Relaxed structures from a DFT study of an O vacancy holding one H in amorphous InGaZnO4

They can include metastable forms and reference structures, such as a clean host or a free molecule. Learned potentials proposed many of the starting structures, and made any amorphous part.

A periodic cell (24 Ga, 1 H, 24 In, 95 O and 24 Zn atoms, charge +1), relaxed in r2SCAN:
168
Lattice="12.9318 0 0 0 12.9318 0 0 0 12.9318" pbc="T T T"
O 11.184 1.608 0.082
Zn 2.631 9.64 0.24
Zn 10.933 6.08 0.305
O 12.915 6.166 0.287
O 4.373 8.697 0.336
O 1.773 11.536 0.491
In 6.147 7.053 0.606
O 2.259 1.257 0.728
O 7.754 5.672 0.666
O 5.195 1.148 0.823
O 0.913 9.024 0.834
Ga 1.501 2.9 0.887
Ga 3.12 5.375 0.86
Ga 0.137 10.726 1.014
In 5.518 10.275 1.114
In 11.02 3.3 1.358
O 4.8 5.707 1.421
Ga 0.469 7.422 1.552
Ga 8.619 11.569 1.599
O 6.857 8.718 1.69
O 8.914 3.225 1.785
Zn 10.389 8.601 1.764
O 6.794 11.869 1.822
Zn 2.542 12.687 1.903
O 12.925 2.778 2.012
O 2.334 4.115 2.075
O 10.799 5.3 2.162
O 4.05 11.341 2.306
O 1.869 6.543 2.388
O 9.495 10.179 2.419
O 9.643 12.896 2.393
In 8.687 5.344 2.492
O 12.581 10.996 2.738
O 12.143 8.029 2.797
In 5.3 0.224 2.887
O 9.317 7.394 3.033
In 8.736 1.614 3.141
Zn 5.24 5.238 3.174
O 6.67 1.726 3.313
O 3.093 0.744 3.442
Zn 10.878 11.651 3.405
Ga 1.343 4.856 3.452
In 7.948 8.925 3.491
O 2.358 9.048 3.65
Ga 12.813 2.22 3.794
O 10.967 2.575 3.828
O 7.091 4.956 3.781
Ga 2.844 7.31 3.797
Zn 0.367 9.526 3.788
Ga 3.629 10.432 3.892
Zn 3.124 2.591 3.972
In 11.079 6.534 3.964
O 4.611 6.925 4.008
O 5.262 9.674 4.229
O 4.492 3.831 4.325
O 1.333 3.209 4.396
O 12.73 5.344 4.418
O 0.201 0.598 4.56
In 6.422 3.106 4.848
O 9.473 5.156 4.862
O 2.292 5.824 4.895
O 5.386 12.493 4.923
O 8.149 10.232 5.049
O 2.581 11.391 5.029
Ga 1.935 0.181 5.063
O 7.178 7.556 5.139
O 8.594 2.319 5.185
Ga 10.11 3.413 5.213
Ga 5.368 8.174 5.311
O 10.623 11.993 5.256
Ga 7.652 5.754 5.509
Zn 6.428 11.007 5.541
O 0.237 9.504 5.684
Zn 4.18 5.525 5.766
O 3.002 1.454 5.945
Ga 0.804 5.386 6.024
O 11.213 7.148 5.988
O 6.198 4.806 6.241
Ga 9.404 11.091 6.34
Zn 12.064 12.73 6.288
Zn 1.609 10.599 6.548
In 4.791 0.568 6.618
O 4.3 7.366 6.573
Zn 8.105 1.211 6.726
O 6.29 2.077 6.721
Ga 12.583 8.158 6.712
O 5.955 9.48 6.843
O 7.826 12.181 6.781
O 10.661 3.662 6.908
O 1.013 12.494 6.893
O 0.64 3.857 7.002
In 7.851 8.472 7.052
In 10.384 5.721 7.242
O 8.418 6.269 7.207
O 9.63 9.401 7.157
O 0.725 6.694 7.28
In 2.373 2.79 7.392
O 3.479 4.582 7.351
O 10.473 11.652 7.928
In 5.4 3.742 7.952
O 2.557 9.927 8.024
O 11.864 1.021 8.078
In 4.296 8.796 8.087
O 5.08 12.381 8.329
O 4.173 2.021 8.374
In 12.173 3.147 8.375
O 12.36 8.623 8.468
O 8.636 1.03 8.689
Zn 10.814 9.845 8.683
Zn 2.846 5.765 8.836
In 7.107 12.293 8.779
In 0.867 0.058 8.94
Ga 10.352 0.266 8.884
O 11.388 5.213 9.008
O 7.267 7.924 8.972
O 1.312 2.235 9.132
Zn 12.772 6.613 9.145
Zn 7.811 6.069 9.205
O 6.435 4.778 9.345
O 3.039 7.557 9.381
In 1.285 9.326 9.573
O 0.176 11.133 9.646
Ga 4.447 0.747 9.719
O 3.868 4.514 10.024
O 5.113 9.366 10.029
O 7.742 10.789 9.966
O 1.174 5.308 10.14
O 2.985 12.435 10.096
O 11.285 2.887 10.247
Ga 6.933 9.165 10.235
Zn 7.851 1.972 10.292
O 6.271 0.704 10.369
O 9.341 6.218 10.376
O 10.292 9.431 10.545
O 8.548 3.675 10.621
Ga 10.21 4.514 10.567
In 2.242 3.438 10.747
Zn 4.094 10.901 10.739
O 10.371 12.687 10.677
O 0.21 7.834 10.842
Ga 5.437 4.895 10.898
O 0.28 0.549 11.089
Zn 9.318 10.987 11.108
Zn 12.104 11.815 11.136
O 3.667 1.718 11.218
O 2.627 9.65 11.22
In 3.916 7.879 11.268
Zn 9.316 7.859 11.265
O 5.597 6.627 11.543
Ga 12.23 2.082 11.593
H 7.653 8.616 11.629
Ga 0.986 6.357 11.67
Zn 11.806 8.925 11.77
In 2.188 0.169 11.926
O 5.944 3.605 12.125
O 0.659 3.196 12.167
O 5.261 11.39 12.249
O 8.034 1.578 12.333
Zn 9.704 0.607 12.426
In 6.571 0.052 12.516
O 10.391 4.423 12.473
O 2.629 6.571 12.457
O 11.816 10.699 12.645
Ga 4.551 2.503 12.714
In 8.052 3.736 12.691
O 3.177 3.77 12.749
O 8.601 11.845 12.706
O 10.488 7.91 12.909

A periodic cell (24 Ga, 1 H, 24 In, 95 O and 24 Zn atoms, charge +1), relaxed in HSE06:
168
Lattice="12.9318 0 0 0 12.9318 0 0 0 12.9318" pbc="T T T"
O 11.166 1.625 0.051
Zn 2.638 9.64 0.229
Zn 10.954 6.078 0.314
O 12.925 6.21 0.281
O 4.391 8.704 0.319
O 1.783 11.554 0.478
In 6.143 7.045 0.609
O 2.271 1.267 0.712
O 7.736 5.651 0.675
O 5.199 1.132 0.817
Ga 3.135 5.359 0.828
Ga 1.482 2.89 0.887
O 0.942 9.042 0.881
Ga 0.159 10.738 1.012
In 5.524 10.265 1.127
In 11.011 3.295 1.348
O 4.785 5.731 1.437
Ga 0.476 7.438 1.565
Ga 8.607 11.571 1.606
O 6.834 8.698 1.717
O 8.916 3.219 1.78
Zn 10.384 8.594 1.761
O 6.788 11.855 1.838
Zn 2.576 12.703 1.888
O 12.898 2.72 1.985
O 2.26 4.167 2.02
O 10.79 5.289 2.166
O 4.058 11.331 2.319
O 1.843 6.572 2.441
O 9.48 10.173 2.404
O 9.617 12.899 2.405
In 8.687 5.341 2.482
O 12.574 10.999 2.728
O 12.127 8.025 2.794
In 5.313 0.213 2.897
O 9.312 7.383 3.034
In 8.727 1.621 3.135
Zn 5.24 5.254 3.184
O 6.672 1.722 3.316
O 3.115 0.747 3.448
Ga 1.34 4.888 3.45
Zn 10.869 11.653 3.394
In 7.958 8.915 3.492
O 2.358 9.056 3.692
Ga 12.81 2.219 3.778
O 10.971 2.578 3.828
O 7.1 4.958 3.774
Ga 2.836 7.32 3.829
Zn 0.359 9.532 3.788
Ga 3.623 10.439 3.909
Zn 3.119 2.588 4.008
In 11.076 6.532 3.962
O 4.599 6.923 4.04
O 4.499 3.828 4.314
O 5.242 9.675 4.267
O 1.325 3.224 4.352
O 12.726 5.352 4.424
O 0.213 0.613 4.564
In 6.423 3.114 4.829
O 9.471 5.155 4.859
O 2.287 5.82 4.914
O 5.397 12.502 4.928
O 8.144 10.239 5.02
O 2.59 11.408 5.048
Ga 1.935 0.188 5.07
O 8.598 2.318 5.171
Ga 10.108 3.415 5.202
O 7.182 7.557 5.15
O 10.619 11.979 5.249
Ga 5.374 8.173 5.329
Ga 7.66 5.754 5.503
Zn 6.423 10.992 5.541
O 0.228 9.502 5.684
Zn 4.174 5.532 5.778
O 2.995 1.459 5.961
Ga 0.797 5.371 6.026
O 11.199 7.154 5.98
O 6.213 4.797 6.23
Ga 9.393 11.085 6.323
Zn 12.057 12.717 6.283
Zn 1.599 10.604 6.549
In 4.793 0.58 6.605
O 4.314 7.367 6.592
Zn 8.092 1.203 6.709
O 6.285 2.084 6.693
Ga 12.573 8.156 6.708
O 7.829 12.175 6.783
O 10.68 3.675 6.886
O 5.964 9.464 6.864
O 1 12.499 6.903
O 0.661 3.843 7.008
In 7.843 8.454 7.066
In 10.387 5.722 7.225
O 8.426 6.26 7.204
O 9.598 9.408 7.151
O 0.695 6.685 7.268
In 2.394 2.792 7.42
O 3.502 4.571 7.364
In 5.42 3.739 7.931
O 10.483 11.651 7.91
O 2.541 9.894 8.016
O 11.848 1.034 8.094
In 4.284 8.794 8.091
O 5.09 12.406 8.306
O 4.197 2.03 8.374
In 12.166 3.159 8.358
O 12.364 8.638 8.459
O 8.627 1.018 8.685
Zn 10.794 9.832 8.67
In 7.099 12.293 8.768
In 0.829 0.083 8.931
Ga 10.339 0.251 8.874
Zn 2.865 5.757 8.859
O 11.381 5.227 8.985
O 7.303 7.92 8.989
O 1.326 2.229 9.134
Zn 12.778 6.613 9.14
Zn 7.81 6.052 9.202
O 6.431 4.754 9.345
O 3.07 7.548 9.389
In 1.283 9.348 9.578
Ga 4.45 0.748 9.716
O 0.205 11.158 9.655
O 3.861 4.512 10.047
O 5.118 9.358 10.018
O 7.731 10.795 9.95
O 3.024 12.428 10.128
O 11.312 2.922 10.237
O 1.18 5.317 10.154
Ga 6.932 9.171 10.224
Zn 7.846 1.959 10.296
O 6.266 0.686 10.371
O 9.338 6.199 10.38
O 10.277 9.432 10.541
O 8.558 3.655 10.642
Ga 10.209 4.511 10.575
O 10.365 12.676 10.666
In 2.246 3.44 10.759
O 0.218 7.852 10.831
Zn 4.112 10.889 10.769
Ga 5.437 4.88 10.899
O 0.281 0.563 11.085
Zn 9.296 10.987 11.105
Zn 12.106 11.826 11.134
O 3.664 1.725 11.209
O 2.636 9.632 11.213
Zn 9.313 7.848 11.256
In 3.929 7.875 11.267
Ga 12.232 2.097 11.583
O 5.59 6.608 11.556
H 7.638 8.633 11.634
Ga 0.997 6.384 11.667
Zn 11.789 8.925 11.763
In 2.182 0.183 11.914
O 5.947 3.597 12.128
O 0.67 3.191 12.161
O 8.019 1.569 12.337
O 5.302 11.365 12.265
Zn 9.694 0.605 12.414
In 6.568 0.044 12.516
O 10.402 4.426 12.477
O 2.634 6.578 12.461
O 11.852 10.694 12.635
Ga 4.555 2.486 12.706
In 8.045 3.726 12.693
O 3.2 3.76 12.748
O 8.597 11.846 12.716
O 10.48 7.903 12.903

A periodic cell (24 Ga, 24 In, 96 O and 24 Zn atoms), relaxed in r2SCAN:
168
Lattice="12.9318 0 0 0 12.9318 0 0 0 12.9318" pbc="T T T"
O 10.535 7.894 0.04
O 11.192 1.6 0.102
Zn 2.625 9.682 0.248
Zn 10.951 6.062 0.317
O 12.93 6.16 0.322
O 4.35 8.767 0.286
In 6.347 7.206 0.392
O 1.748 11.58 0.503
O 7.823 5.678 0.612
O 2.307 1.308 0.718
O 5.215 1.161 0.823
Ga 3.255 5.41 0.803
Ga 1.536 2.952 0.883
O 0.926 9.055 0.878
Ga 0.118 10.741 1.02
In 5.545 10.271 1.095
O 4.912 5.866 1.346
In 11.022 3.293 1.385
Ga 0.474 7.443 1.562
Ga 8.62 11.571 1.609
O 8.908 3.233 1.791
Zn 10.404 8.612 1.796
O 6.797 11.89 1.812
O 6.752 8.716 1.87
Zn 2.562 12.716 1.889
O 0.025 2.817 2.002
O 2.382 4.196 2.024
O 10.792 5.297 2.186
O 4.061 11.355 2.309
O 1.862 6.6 2.437
O 9.516 10.194 2.429
O 9.63 12.901 2.424
In 8.685 5.378 2.468
O 12.564 11.013 2.75
O 12.149 8.037 2.824
In 5.307 0.227 2.881
In 8.703 1.618 3.13
Zn 5.302 5.364 3.099
O 9.322 7.405 3.066
O 6.646 1.757 3.308
O 3.1 0.784 3.425
Ga 1.388 4.921 3.427
Zn 10.851 11.64 3.436
In 7.958 8.943 3.542
O 2.36 9.092 3.679
Ga 12.846 2.292 3.794
O 10.995 2.615 3.822
O 7.119 5.014 3.785
Ga 2.85 7.36 3.825
Zn 0.363 9.54 3.793
Zn 3.178 2.639 3.938
Ga 3.629 10.472 3.906
In 11.088 6.532 3.979
O 4.612 6.954 4.061
O 4.522 3.917 4.238
O 5.23 9.72 4.335
O 1.39 3.262 4.354
O 12.746 5.341 4.406
O 0.216 0.671 4.572
In 6.415 3.16 4.823
O 9.483 5.171 4.926
O 2.294 5.865 4.914
O 5.377 12.516 4.921
Ga 1.956 0.237 5.042
O 8.161 10.359 4.987
O 2.556 11.438 5.016
O 8.591 2.322 5.169
Ga 10.106 3.412 5.213
O 7.196 7.598 5.211
O 10.645 11.997 5.296
Ga 5.379 8.2 5.365
Ga 7.664 5.789 5.538
Zn 6.424 11.025 5.563
Zn 4.191 5.55 5.734
O 0.232 9.503 5.693
O 3.03 1.504 5.915
Ga 0.807 5.386 6.019
O 11.235 7.127 6.005
O 6.192 4.837 6.232
Ga 9.382 11.093 6.347
Zn 12.089 12.799 6.26
Zn 1.585 10.642 6.533
In 4.803 0.596 6.616
O 4.324 7.374 6.627
Zn 8.085 1.231 6.733
O 6.283 2.12 6.695
Ga 12.594 8.151 6.726
O 7.795 12.203 6.792
O 10.641 3.628 6.92
O 5.975 9.503 6.907
O 1.028 12.545 6.891
O 0.618 3.835 6.968
O 9.593 9.371 7.121
In 10.37 5.701 7.24
In 7.813 8.442 7.198
O 3.463 4.595 7.308
O 8.407 6.262 7.268
O 0.737 6.682 7.297
In 2.367 2.799 7.382
In 5.38 3.769 7.94
O 2.512 9.944 8.011
O 10.362 11.604 7.984
O 11.837 0.991 8.075
In 4.259 8.832 8.104
O 5.074 12.394 8.322
O 4.167 2.022 8.357
In 12.164 3.126 8.369
O 12.328 8.613 8.475
O 8.62 1.038 8.69
Zn 10.727 9.786 8.704
Zn 2.83 5.789 8.802
In 7.103 12.268 8.796
In 0.867 0.054 8.947
Ga 10.323 0.24 8.892
O 11.399 5.192 8.992
O 1.298 2.236 9.116
O 7.25 7.901 9.104
Zn 12.753 6.609 9.16
O 6.462 4.734 9.347
Zn 7.836 6.052 9.31
O 2.973 7.577 9.377
In 1.248 9.325 9.57
O 0.151 11.14 9.63
Ga 4.442 0.748 9.707
O 3.862 4.479 9.936
O 5.038 9.388 10.029
O 7.678 10.767 10.009
O 2.957 12.455 10.085
O 1.173 5.306 10.155
Zn 7.837 1.991 10.281
O 11.306 2.885 10.257
O 6.265 0.714 10.364
O 9.406 6.225 10.426
Ga 6.843 9.151 10.365
O 8.579 3.676 10.622
Ga 10.241 4.518 10.582
O 10.236 9.386 10.565
In 2.242 3.444 10.724
O 10.344 12.666 10.684
Zn 4.047 10.915 10.767
Ga 5.406 4.858 10.866
O 0.183 7.816 10.851
O 0.266 0.547 11.096
Zn 9.26 10.923 11.148
Zn 12.076 11.802 11.123
O 3.662 1.723 11.203
O 2.56 9.678 11.22
In 3.865 7.896 11.268
Zn 9.188 7.819 11.448
O 5.472 6.569 11.485
Ga 12.237 2.087 11.615
Ga 0.972 6.351 11.688
Zn 11.75 8.903 11.752
In 2.176 0.192 11.928
O 7.464 8.572 11.991
O 5.957 3.578 12.089
O 0.686 3.193 12.162
O 8.042 1.584 12.324
O 5.215 11.44 12.26
Zn 9.712 0.608 12.409
In 6.58 0.055 12.51
O 10.442 4.396 12.488
O 2.607 6.599 12.472
O 11.814 10.687 12.638
Ga 4.56 2.491 12.697
In 8.061 3.734 12.681
O 3.235 3.809 12.703
O 8.607 11.866 12.723

A periodic cell (24 Ga, 1 H, 24 In, 95 O and 24 Zn atoms, charge -1), relaxed in r2SCAN:
168
Lattice="12.9318 0 0 0 12.9318 0 0 0 12.9318" pbc="T T T"
O 11.143 1.636 0.113
In 7.778 3.439 0.182
O 4.431 8.771 0.167
Zn 2.754 9.785 0.191
O 0.149 6.211 0.293
Zn 11.126 6.057 0.409
In 6.42 7.011 0.413
O 1.744 11.65 0.443
O 7.947 1.373 0.514
O 2.433 1.409 0.622
In 5.863 10.185 0.631
Ga 1.475 2.966 0.838
Ga 3.203 5.465 0.788
O 5.068 1.115 0.923
O 7.665 5.378 0.892
O 1.064 9.124 0.865
Ga 0.147 10.754 0.963
O 4.881 5.837 1.335
In 11.055 3.241 1.516
Ga 0.622 7.502 1.526
Ga 8.693 11.624 1.552
Zn 10.449 8.596 1.73
O 6.822 11.806 1.706
O 6.83 8.624 1.763
Zn 2.662 12.751 1.788
O 0.071 2.692 2.016
O 2.36 4.189 1.962
O 9.006 3.29 2.06
O 10.895 5.315 2.255
O 9.525 10.164 2.324
O 4.05 11.325 2.252
O 2.015 6.61 2.362
In 8.781 5.376 2.621
O 9.627 12.839 2.573
O 12.242 8.06 2.748
O 12.569 11.017 2.694
In 5.283 0.086 2.886
In 8.44 1.499 2.898
Zn 5.358 5.34 3.069
O 9.395 7.423 3.061
O 6.457 1.749 3.308
O 3.076 0.773 3.394
Ga 1.486 4.929 3.425
In 7.983 8.957 3.466
Zn 10.889 11.627 3.486
O 2.396 9.068 3.68
Zn 0.418 9.571 3.749
Ga 2.962 7.362 3.791
Ga 3.669 10.451 3.845
Ga 0.007 2.316 3.851
Zn 3.27 2.601 3.937
O 11.147 2.71 3.895
O 7.122 4.994 3.867
In 11.199 6.588 3.956
O 4.721 6.963 4.015
O 4.551 3.937 4.25
O 1.498 3.279 4.352
O 12.872 5.432 4.383
O 5.264 9.717 4.36
O 0.276 0.678 4.607
In 6.429 3.141 4.858
O 2.396 5.882 4.877
O 8.21 10.34 4.947
Ga 2.027 0.211 4.991
O 9.48 5.16 4.977
O 2.584 11.403 4.992
O 5.382 12.474 4.953
O 8.541 2.24 5.051
Ga 10.046 3.329 5.192
O 7.268 7.592 5.223
Ga 5.452 8.179 5.349
O 10.727 11.944 5.365
Ga 7.644 5.776 5.583
O 0.203 9.568 5.641
Zn 6.474 10.992 5.559
Zn 4.241 5.511 5.723
O 3.097 1.468 5.893
Ga 0.895 5.47 6.015
O 11.233 7.172 5.963
Zn 12.143 12.881 6.246
O 6.186 4.835 6.337
Ga 9.389 11.112 6.361
Zn 1.57 10.664 6.506
O 4.363 7.342 6.581
In 4.85 0.544 6.677
Zn 8.06 1.189 6.678
O 6.272 2.12 6.711
Ga 12.568 8.222 6.69
O 7.787 12.172 6.766
O 10.509 3.551 6.933
O 0.638 3.881 6.886
O 6.027 9.435 6.931
O 1.06 12.555 6.921
In 10.362 5.671 7.144
O 9.63 9.403 7.146
O 0.845 6.838 7.206
In 7.876 8.425 7.236
In 2.344 2.765 7.311
O 3.453 4.567 7.291
O 8.379 6.257 7.333
O 11.82 1.051 8.024
In 5.342 3.73 8.003
In 4.212 8.81 8.029
O 2.483 9.94 7.992
O 10.171 11.669 8.125
In 12.15 3.232 8.315
O 4.144 1.979 8.355
O 12.321 8.707 8.44
O 5.225 12.429 8.421
O 8.542 1.141 8.617
O 11.603 5.306 8.707
Zn 2.901 5.759 8.786
Zn 10.733 9.883 8.751
Ga 10.27 0.396 8.888
In 7.289 12.002 8.877
In 0.817 0.094 8.952
O 1.266 2.294 9.064
Zn 12.854 6.671 9.055
Zn 7.765 6 9.286
O 3.09 7.529 9.348
O 7.522 7.997 9.291
O 6.719 4.274 9.52
In 1.206 9.429 9.572
O 0.031 11.183 9.646
Ga 4.505 0.745 9.734
Zn 7.564 2.274 9.946
O 4.016 4.412 9.856
O 5.055 9.417 9.902
O 2.914 12.492 9.978
O 1.293 5.322 10.109
Ga 6.894 9.567 10.098
O 11.328 2.988 10.237
O 9.354 5.804 10.375
O 6.31 0.839 10.503
O 10.122 9.259 10.576
Zn 4.018 10.943 10.593
O 10.423 0.124 10.687
In 2.252 3.442 10.664
O 0.215 7.822 10.772
Ga 10.078 4.207 10.926
Ga 5.45 4.69 10.968
O 0.271 0.572 11.089
Zn 11.909 11.907 11.124
O 3.625 1.724 11.169
In 3.996 7.896 11.202
O 2.593 9.683 11.155
O 8.714 2.973 11.28
Zn 9.256 7.522 11.324
O 5.583 6.455 11.424
Ga 12.185 2.076 11.61
Ga 1.061 6.394 11.619
Zn 9.078 10.441 11.621
Zn 11.768 8.876 11.693
In 2.184 0.179 11.862
O 7.242 9.743 11.89
O 0.668 3.182 12.112
O 5.842 3.406 12.227
O 4.983 11.636 12.174
Zn 9.539 0.859 12.301
H 7.943 7.423 12.27
O 2.686 6.666 12.403
In 6.469 0.143 12.58
O 3.198 3.904 12.605
O 11.851 10.644 12.562
O 10.626 4.393 12.66
O 8.775 11.944 12.676
Ga 4.305 2.4 12.816
O 10.616 7.839 12.913

A periodic cell (24 Ga, 1 H, 24 In, 95 O and 24 Zn atoms, charge -1), relaxed in HSE06:
168
Lattice="12.9318 0 0 0 12.9318 0 0 0 12.9318" pbc="T T T"
O 11.135 1.646 0.094
O 4.468 8.782 0.149
In 7.759 3.419 0.181
Zn 2.791 9.804 0.191
O 0.162 6.273 0.284
Zn 11.157 6.056 0.419
In 6.42 6.966 0.422
O 1.751 11.677 0.419
O 7.932 1.363 0.501
O 2.417 1.422 0.616
In 5.954 10.141 0.567
Ga 1.459 2.971 0.843
Ga 3.208 5.461 0.777
O 5.044 1.112 0.927
O 7.668 5.346 0.901
O 1.118 9.154 0.917
Ga 0.178 10.764 0.959
O 4.875 5.831 1.349
In 11.049 3.238 1.504
Ga 0.644 7.53 1.537
Ga 8.675 11.615 1.57
Zn 10.444 8.59 1.724
O 6.807 11.776 1.704
O 6.855 8.595 1.752
Zn 2.666 12.779 1.787
O 2.303 4.231 1.936
O 0.049 2.665 2.002
O 9.01 3.273 2.046
O 10.888 5.307 2.257
O 9.516 10.156 2.321
O 4.009 11.36 2.295
O 2.004 6.632 2.4
In 8.786 5.359 2.619
O 9.601 12.84 2.578
O 12.235 8.063 2.738
O 12.576 11.028 2.682
In 5.278 0.071 2.894
In 8.444 1.504 2.909
Zn 5.351 5.346 3.088
O 9.394 7.406 3.059
O 6.468 1.718 3.319
O 3.063 0.794 3.412
Ga 1.474 4.955 3.427
In 7.993 8.939 3.457
Zn 10.893 11.637 3.468
O 2.392 9.073 3.727
Ga 12.929 2.312 3.838
Ga 2.954 7.37 3.823
Zn 0.413 9.583 3.754
O 11.142 2.71 3.888
O 7.129 4.981 3.86
In 11.2 6.593 3.945
Ga 3.651 10.465 3.87
Zn 3.248 2.613 3.976
O 4.709 6.961 4.031
O 1.472 3.296 4.327
O 4.557 3.928 4.253
O 12.867 5.45 4.391
O 5.239 9.717 4.375
O 0.274 0.693 4.622
In 6.428 3.136 4.844
O 2.391 5.876 4.891
O 8.198 10.322 4.925
Ga 2.022 0.222 4.991
O 8.543 2.245 5.049
O 9.477 5.157 4.964
O 2.584 11.423 5.025
O 5.376 12.48 4.962
Ga 10.046 3.333 5.182
O 7.259 7.581 5.221
O 10.721 11.934 5.348
Ga 5.449 8.183 5.353
Zn 6.467 10.982 5.544
Ga 7.648 5.768 5.574
O 0.197 9.571 5.646
Zn 4.242 5.517 5.735
O 3.075 1.471 5.923
O 11.23 7.179 5.948
Ga 0.89 5.461 6.019
O 6.201 4.822 6.329
Ga 9.386 11.101 6.338
Zn 12.129 12.87 6.251
Zn 1.563 10.669 6.524
O 4.365 7.351 6.583
In 4.839 0.554 6.672
Zn 8.044 1.183 6.674
O 6.262 2.119 6.687
Ga 12.569 8.223 6.686
O 7.799 12.162 6.749
O 10.528 3.568 6.91
O 0.657 3.88 6.905
O 6.027 9.424 6.935
O 1.032 12.551 6.946
In 10.373 5.678 7.12
O 9.597 9.4 7.134
O 0.831 6.837 7.195
In 7.864 8.408 7.219
In 2.358 2.773 7.345
O 3.478 4.556 7.302
O 8.396 6.249 7.315
O 11.801 1.064 8.044
In 5.356 3.721 7.987
In 4.212 8.8 8.036
O 2.477 9.905 7.995
O 10.205 11.661 8.087
In 12.138 3.242 8.306
O 4.158 1.987 8.358
O 12.329 8.723 8.43
O 5.24 12.461 8.409
O 8.53 1.112 8.619
O 11.607 5.316 8.679
Zn 10.711 9.859 8.728
Zn 2.927 5.744 8.811
In 7.276 11.974 8.835
Ga 10.258 0.366 8.887
In 0.786 0.121 8.95
Zn 12.861 6.676 9.048
O 1.27 2.298 9.075
Zn 7.785 5.984 9.269
O 7.509 7.979 9.259
O 3.149 7.508 9.358
O 6.703 4.274 9.505
In 1.208 9.457 9.582
Ga 4.505 0.756 9.741
O 0.073 11.211 9.67
O 4.006 4.391 9.87
O 5.065 9.421 9.893
Zn 7.57 2.244 9.966
O 2.941 12.496 10.01
O 1.302 5.336 10.126
Ga 6.9 9.543 10.068
O 11.318 3.003 10.229
O 9.358 5.808 10.381
O 6.28 0.856 10.536
O 10.126 9.261 10.563
Zn 4.031 10.94 10.617
O 10.386 0.062 10.681
In 2.246 3.454 10.68
O 0.23 7.844 10.757
Ga 10.072 4.215 10.939
Ga 5.447 4.678 10.959
O 0.253 0.601 11.083
Zn 11.924 11.915 11.135
O 3.603 1.736 11.172
In 4.016 7.896 11.207
O 2.608 9.668 11.154
O 8.696 3.005 11.284
Zn 9.246 7.525 11.338
O 5.57 6.433 11.443
Ga 12.18 2.111 11.606
Ga 1.08 6.431 11.615
Zn 9.098 10.487 11.576
Zn 11.755 8.87 11.686
O 7.299 9.718 11.842
In 2.156 0.21 11.851
O 0.67 3.192 12.113
O 5.833 3.408 12.233
O 5.048 11.596 12.181
Zn 9.547 0.819 12.325
H 7.9 7.404 12.265
O 2.697 6.679 12.413
In 6.445 0.151 12.596
O 3.199 3.904 12.614
O 10.678 4.392 12.65
O 11.889 10.633 12.559
O 8.782 11.928 12.703
Ga 4.297 2.4 12.81
O 10.602 7.829 12.905
